Relaxed surfaces of HgBi2Rh2Ir7Sn8 (R-3m)

Miller indices refer to the conventional cell with roughly a = 4.0 Å, c = 91.2 Å. A slab's termination, or an adsorbate's site, needn't be the most stable one. Unless it was free, the lattice is the bulk crystal's, which may come from another functional.

A (0001) slab (4 Bi, 2 Hg, 14 Ir, 4 Rh and 16 Sn atoms), relaxed in r2SCAN with the first 30 atoms held:
40
Lattice="3.9747 0 0 0 6.8845 0 0 0 44.8627" pbc="T T F"
Sn 0 0 12.562
Sn 1.987 3.442 12.562
Ir 1.987 1.147 13.967
Ir 0 4.59 13.967
Sn 0 2.295 15.377
Sn 1.987 5.737 15.377
Ir 1.987 1.147 16.782
Ir 0 4.59 16.782
Sn 0 0 18.201
Sn 1.987 3.442 18.201
Ir 1.987 1.147 19.608
Ir 0 4.59 19.608
Sn 0 2.295 21.019
Sn 1.987 5.737 21.019
Ir 1.987 1.147 22.431
Ir 0 4.59 22.431
Sn 0 0 23.843
Sn 1.987 3.442 23.843
Ir 1.987 1.147 25.255
Ir 0 4.59 25.255
Sn 0 2.295 26.662
Sn 1.987 5.737 26.662
Ir 1.987 1.147 28.081
Ir 0 4.59 28.081
Sn 0 0 29.485
Sn 1.987 3.442 29.485
Ir 1.987 1.147 30.895
Ir 0 4.59 30.895
Sn 0 2.295 32.3
Sn 1.987 5.737 32.3
Hg 0 0.124 7.294
Bi 0 2.311 9.643
Bi 1.987 5.73 9.622
Rh 1.987 1.123 11.106
Rh 0 4.617 11.132
Rh 0 4.562 33.731
Rh 1.987 1.171 33.757
Bi 1.987 3.449 35.24
Bi 0 6.868 35.22
Hg 0 2.171 37.568

A (10-11) slab (8 Bi, 4 Hg, 28 Ir, 8 Rh and 32 Sn atoms), relaxed in r2SCAN with the first 32 atoms held:
80
Lattice="3.9747 0 0 -1.9874 30.4244 0 0 0 28.018" pbc="T T F"
Sn 0 8.315 11.509
Bi 0 2.545 11.727
Rh 1.987 26.698 11.964
Ir 1.987 23.865 12.07
Ir 1.987 21.053 12.177
Ir 1.987 18.228 12.283
Ir 1.987 15.407 12.39
Ir 1.987 12.585 12.496
Ir 1.987 9.761 12.603
Ir 1.987 6.949 12.709
Rh 1.987 4.116 12.816
Bi 0 28.268 13.053
Sn 0 22.499 13.27
Sn 0 16.861 13.483
Sn 0 11.223 13.696
Sn 0 5.588 13.908
Hg 0 0.26 14.11
Sn 1.987 25.356 14.311
Sn 1.987 19.721 14.523
Sn 1.987 14.083 14.736
Sn 1.987 8.445 14.949
Bi 1.987 2.675 15.167
Rh 0 26.828 15.403
Ir 0 23.995 15.51
Ir 0 21.182 15.616
Ir 0 18.358 15.723
Ir 0 15.537 15.829
Ir 0 12.715 15.936
Ir 0 9.891 16.043
Ir 0 7.079 16.149
Rh 0 4.246 16.256
Bi 1.987 28.398 16.492
Hg 0 0.013 7.115
Sn 1.987 25.198 7.83
Sn 1.987 19.483 7.884
Sn 1.987 13.826 8.117
Bi 1.987 2.592 8.337
Sn 1.987 8.163 8.361
Ir 0 23.697 8.581
Ir 0 21.012 8.689
Rh 0 26.664 8.659
Ir 0 18.036 8.799
Ir 0 15.352 8.896
Ir 0 12.368 9.021
Ir 0 9.67 9.169
Ir 0 6.744 9.318
Rh 0 3.965 9.428
Bi 1.987 28.241 9.727
Sn 1.987 22.375 9.84
Sn 1.987 16.733 10.054
Sn 1.987 11.09 10.27
Hg 1.987 0.264 10.391
Sn 1.987 5.442 10.503
Sn 0 25.193 10.835
Sn 0 19.593 10.98
Sn 0 13.952 11.192
Sn 1.987 22.633 16.81
Sn 1.987 16.995 17.028
Sn 1.987 11.352 17.241
Sn 1.987 5.754 17.377
Sn 0 25.476 17.719
Hg 1.987 0.293 17.856
Sn 0 19.863 17.953
Sn 0 14.212 18.164
Sn 0 8.574 18.378
Bi 0 2.71 18.491
Rh 1.987 26.971 18.78
Ir 1.987 24.215 18.967
Ir 1.987 21.258 19.113
Ir 1.987 18.576 19.204
Ir 1.987 15.593 19.321
Ir 1.987 12.912 19.421
Rh 1.987 4.292 19.549
Ir 1.987 9.934 19.533
Ir 1.987 7.253 19.634
Bi 0 28.405 19.819
Sn 0 22.777 19.913
Sn 0 17.117 20.105
Sn 0 11.464 20.336
Sn 0 5.751 20.384

A (10-14) slab (8 Bi, 4 Hg, 28 Ir, 8 Rh and 32 Sn atoms), relaxed in r2SCAN with the first 42 atoms held:
80
Lattice="3.9747 0 0 0 30.7472 0 0 0 29.8864" pbc="T T F"
Rh 1.987 2.66 11.524
Sn 0 9.82 11.604
Rh 0 25.519 11.555
Ir 0 22.715 11.978
Sn 1.987 12.779 12.318
Sn 0 4.245 12.445
Ir 0 19.932 12.398
Bi 1.987 27.201 12.461
Ir 0 17.138 12.82
Sn 1.987 7.2 13.16
Ir 0 14.346 13.241
Hg 0 29.72 13.241
Sn 1.987 21.492 13.323
Ir 0 11.554 13.663
Bi 1.987 1.491 14.022
Sn 0 24.447 14.037
Ir 0 8.76 14.085
Sn 1.987 15.913 14.165
Ir 0 5.977 14.505
Rh 0 3.173 14.928
Sn 0 18.871 14.879
Sn 1.987 10.334 15.007
Rh 1.987 26.032 14.958
Ir 1.987 23.229 15.382
Sn 0 13.292 15.721
Sn 1.987 4.759 15.849
Ir 1.987 20.446 15.802
Bi 0 27.715 15.865
Ir 1.987 17.652 16.224
Sn 0 7.714 16.563
Ir 1.987 14.86 16.645
Hg 1.987 30.233 16.645
Sn 0 22.006 16.727
Ir 1.987 12.068 17.067
Bi 0 2.005 17.425
Sn 1.987 24.961 17.441
Ir 1.987 9.273 17.488
Sn 0 16.427 17.569
Ir 1.987 6.491 17.908
Rh 1.987 3.687 18.332
Sn 1.987 19.385 18.283
Rh 0 26.546 18.362
Sn 0 23.585 7.648
Sn 0 17.897 8.308
Rh 1.987 25.126 8.33
Ir 1.987 22.155 8.525
Ir 1.987 19.505 8.934
Sn 0 12.319 9.211
Bi 0 26.839 9.163
Ir 1.987 16.561 9.382
Ir 1.987 13.9 9.843
Sn 0 20.984 9.929
Hg 1.987 29.333 9.941
Sn 0 6.72 10.037
Ir 1.987 10.991 10.284
Sn 1.987 23.879 10.618
Bi 0 1.105 10.68
Ir 1.987 8.294 10.69
Sn 0 15.416 10.775
Ir 1.987 5.402 11.129
Sn 1.987 18.351 11.37
Sn 0 10.855 18.516
Ir 0 23.804 18.758
Sn 1.987 13.789 19.112
Ir 0 20.912 19.196
Bi 1.987 28.101 19.207
Sn 0 5.326 19.269
Ir 0 18.214 19.603
Sn 1.987 22.485 19.849
Hg 0 30.62 19.945
Sn 1.987 8.222 19.958
Ir 0 15.306 20.044
Ir 0 12.645 20.504
Bi 1.987 2.367 20.724
Sn 1.987 16.887 20.675
Ir 0 9.7 20.952
Ir 0 7.051 21.362
Rh 0 4.08 21.556
Sn 1.987 11.308 21.578
Sn 1.987 5.621 22.238

A (0001) slab (2 Bi, 1 Hg, 7 Ir, 2 Rh and 8 Sn atoms), relaxed in r2SCAN with the first 14 atoms held:
20
Lattice="3.9747 0 0 -1.9874 3.4422 0 0 0 42.4888" pbc="T T F"
Ir 0 2.295 11.593
Sn 0 0 13.004
Ir 0 2.295 14.408
Sn 1.987 1.147 15.827
Ir 0 2.295 17.234
Sn 0 0 18.645
Ir 0 2.295 20.057
Sn 1.987 1.147 21.469
Ir 0 2.295 22.881
Sn 0 0 24.288
Ir 0 2.295 25.707
Sn 1.987 1.147 27.111
Ir 0 2.295 28.521
Sn 0 0 29.926
Bi 0 0 7.189
Rh 0 2.295 8.745
Sn 1.987 1.147 10.183
Rh 0 2.295 31.376
Bi 1.987 1.147 32.852
Hg 0 0 35.387

A (01-12) slab (8 Bi, 4 Hg, 28 Ir, 8 Rh and 32 Sn atoms), relaxed in r2SCAN with the first 36 atoms held:
80
Lattice="3.9747 0 0 0 30.4892 0 0 0 28.9767" pbc="T T F"
Sn 1.987 13.146 11.522
Rh 0 3.2 11.922
Sn 1.987 18.772 11.946
Ir 0 6.027 12.135
Ir 0 8.834 12.347
Sn 1.987 24.395 12.371
Ir 0 11.652 12.56
Ir 0 14.467 12.772
Hg 1.987 29.712 12.772
Ir 0 17.283 12.985
Sn 1.987 4.54 13.173
Ir 0 20.101 13.197
Ir 0 22.907 13.409
Sn 1.987 10.163 13.598
Rh 0 25.734 13.623
Sn 1.987 15.789 14.023
Bi 0 1.504 14.095
Sn 1.987 21.415 14.447
Sn 0 7.261 14.529
Bi 1.987 27.172 14.882
Sn 0 12.887 14.954
Rh 1.987 2.941 15.354
Sn 0 18.513 15.379
Ir 1.987 5.768 15.568
Ir 1.987 8.575 15.779
Sn 0 24.136 15.803
Ir 1.987 11.393 15.992
Ir 1.987 14.208 16.205
Hg 0 29.453 16.205
Ir 1.987 17.024 16.417
Sn 0 4.281 16.606
Ir 1.987 19.842 16.63
Ir 1.987 22.648 16.842
Sn 0 9.904 17.03
Rh 1.987 25.475 17.055
Sn 0 15.53 17.455
Bi 0 2.091 7.553
Sn 0 7.73 7.905
Sn 0 13.37 8.399
Ir 1.987 6.191 8.689
Rh 1.987 3.293 8.825
Sn 0 19.016 8.813
Ir 1.987 9.146 8.864
Ir 1.987 11.835 9.144
Hg 0 29.898 9.142
Ir 1.987 14.777 9.362
Sn 0 24.698 9.373
Ir 1.987 17.491 9.571
Sn 0 4.826 9.759
Ir 1.987 20.432 9.788
Ir 1.987 23.132 9.96
Sn 0 10.391 10.177
Rh 1.987 26.066 10.343
Sn 0 16.043 10.607
Bi 1.987 1.621 10.873
Sn 1.987 7.527 11.001
Sn 0 21.68 11.034
Bi 0 27.547 11.539
Bi 1.987 1.128 17.437
Sn 1.987 6.995 17.943
Sn 0 21.149 17.975
Bi 0 27.055 18.103
Sn 1.987 12.632 18.37
Rh 0 2.609 18.634
Sn 1.987 18.284 18.8
Ir 0 5.544 19.017
Ir 0 8.244 19.189
Sn 1.987 23.849 19.218
Ir 0 11.185 19.405
Sn 1.987 3.977 19.604
Ir 0 13.899 19.615
Ir 0 16.841 19.833
Hg 1.987 29.267 19.835
Ir 0 19.529 20.113
Sn 1.987 9.659 20.164
Rh 0 25.383 20.152
Ir 0 22.485 20.288
Sn 1.987 15.306 20.578
Sn 1.987 20.946 21.072
Bi 1.987 26.584 21.424

A (01-15) slab (8 Bi, 4 Hg, 28 Ir, 8 Rh and 32 Sn atoms), relaxed in r2SCAN with the first 51 atoms held:
80
Lattice="3.9747 0 0 1.9874 30.9393 0 0 0 31.6198" pbc="T T F"
Sn 1.987 5.24 11.683
Ir 1.987 18.149 11.784
Rh 3.975 0.856 12.023
Sn 3.975 13.772 12.125
Ir 1.987 20.914 12.306
Hg 3.975 27.748 12.427
Ir 3.975 3.642 12.549
Sn 1.987 10.784 12.729
Rh 1.987 23.701 12.831
Ir 3.975 6.407 13.071
Sn 3.975 19.316 13.172
Sn 1.987 2.048 13.416
Ir 3.975 9.184 13.595
Sn 1.987 16.329 13.776
Bi 1.987 29.868 13.995
Ir 3.975 11.959 14.119
Bi 3.975 24.99 14.242
Sn 1.987 7.589 14.462
Ir 3.975 14.734 14.642
Sn 1.987 21.87 14.821
Sn 3.975 4.602 15.066
Ir 3.975 17.511 15.166
Rh 1.987 0.218 15.406
Sn 1.987 13.134 15.508
Ir 3.975 20.276 15.688
Hg 1.987 27.11 15.81
Ir 1.987 3.004 15.932
Sn 3.975 10.146 16.112
Rh 3.975 23.062 16.214
Ir 1.987 5.769 16.454
Sn 1.987 18.678 16.554
Sn 3.975 1.41 16.799
Ir 1.987 8.546 16.978
Sn 3.975 15.69 17.158
Bi 3.975 29.23 17.378
Ir 1.987 11.321 17.501
Bi 1.987 24.351 17.625
Sn 3.975 6.951 17.844
Ir 1.987 14.095 18.025
Sn 3.975 21.231 18.204
Sn 1.987 3.964 18.448
Ir 1.987 16.872 18.549
Rh 1.987 30.519 18.788
Sn 3.975 12.495 18.89
Ir 1.987 19.638 19.071
Hg 3.975 26.471 19.192
Ir 3.975 2.365 19.314
Sn 1.987 9.508 19.494
Rh 1.987 22.424 19.596
Ir 3.975 5.131 19.836
Sn 3.975 18.04 19.937
Bi 3.975 0.58 7.338
Hg 1.987 28.62 8.495
Sn 3.975 5.807 8.573
Rh 1.987 1.378 8.868
Ir 1.987 4.204 9.191
Ir 1.987 7.081 9.7
Sn 3.975 11.341 9.654
Sn 3.975 2.71 10.071
Ir 1.987 9.737 10.224
Sn 3.975 16.893 10.642
Bi 3.975 30.391 10.709
Ir 1.987 12.637 10.754
Sn 3.975 8.202 11.096
Ir 1.987 15.301 11.263
Sn 3.975 22.46 11.717
Sn 1.987 0.819 19.899
Ir 3.975 7.978 20.356
Sn 1.987 15.081 20.526
Ir 3.975 10.646 20.866
Bi 3.975 23.859 20.898
Sn 1.987 6.386 20.978
Ir 3.975 13.548 21.396
Sn 1.987 20.554 21.531
Ir 3.975 16.21 21.919
Sn 1.987 11.942 21.965
Ir 3.975 19.074 22.44
Rh 3.975 21.912 22.723
Sn 1.987 17.468 23.068
Bi 1.987 22.284 24.364

A (10-17) slab (8 Bi, 4 Hg, 28 Ir, 8 Rh and 32 Sn atoms), relaxed in r2SCAN with the first 55 atoms held:
80
Lattice="3.9747 0 0 -1.9874 31.4458 0 0 0 31.7044" pbc="T T F"
Sn 0 3.774 11.552
Ir 1.987 8.157 11.581
Sn 0 12.545 11.609
Sn 1.987 15.563 11.998
Ir 0 19.95 12.026
Bi 1.987 24.461 12.021
Ir 1.987 5.425 12.303
Hg 0 27.05 12.524
Ir 0 17.229 12.745
Ir 1.987 2.704 13.022
Sn 0 7.09 13.05
Bi 1.987 29.638 13.027
Sn 1.987 10.108 13.439
Ir 0 14.496 13.467
Sn 1.987 18.879 13.496
Rh 0 31.409 13.746
Sn 0 21.894 13.886
Ir 0 11.766 14.188
Sn 0 1.639 14.49
Rh 1.987 23.57 14.63
Sn 1.987 4.653 14.881
Ir 0 9.037 14.909
Sn 1.987 13.425 14.937
Sn 0 16.443 15.326
Bi 0 25.341 15.349
Ir 1.987 20.829 15.354
Ir 0 6.304 15.631
Hg 1.987 27.929 15.852
Ir 1.987 18.108 16.073
Ir 0 3.583 16.35
Sn 1.987 7.969 16.378
Bi 0 30.517 16.355
Sn 0 10.987 16.768
Ir 1.987 15.376 16.795
Sn 0 19.759 16.824
Rh 0 0.842 17.074
Sn 1.987 22.774 17.214
Ir 1.987 12.646 17.516
Sn 1.987 2.518 17.818
Rh 0 24.449 17.958
Sn 0 5.533 18.209
Ir 1.987 9.916 18.237
Sn 0 14.304 18.265
Sn 1.987 17.322 18.654
Ir 0 21.708 18.682
Bi 1.987 26.22 18.677
Ir 1.987 7.183 18.959
Hg 0 28.808 19.18
Ir 0 18.987 19.401
Ir 1.987 4.462 19.678
Sn 0 8.849 19.706
Bi 1.987 31.396 19.683
Sn 1.987 11.867 20.096
Ir 0 16.255 20.123
Sn 1.987 20.638 20.152
Sn 0 20.255 7.528
Rh 1.987 21.888 8.042
Ir 1.987 19.01 8.647
Bi 0 23.583 8.76
Sn 0 14.784 8.945
Hg 1.987 26.273 9.227
Ir 1.987 16.431 9.418
Ir 1.987 13.589 10.159
Sn 0 18.026 10.18
Sn 0 9.33 10.374
Sn 1.987 20.967 10.509
Ir 1.987 10.967 10.848
Rh 0 22.69 11.327
Rh 1.987 1.726 20.415
Ir 0 13.438 20.856
Sn 0 3.446 21.086
Sn 1.987 15.079 21.329
Sn 1.987 6.366 21.541
Ir 0 10.804 21.548
Ir 0 7.947 22.29
Bi 1.987 0.368 22.816
Sn 1.987 9.605 22.754
Ir 0 5.313 23.029
Rh 0 2.263 23.36
Sn 1.987 3.849 23.915
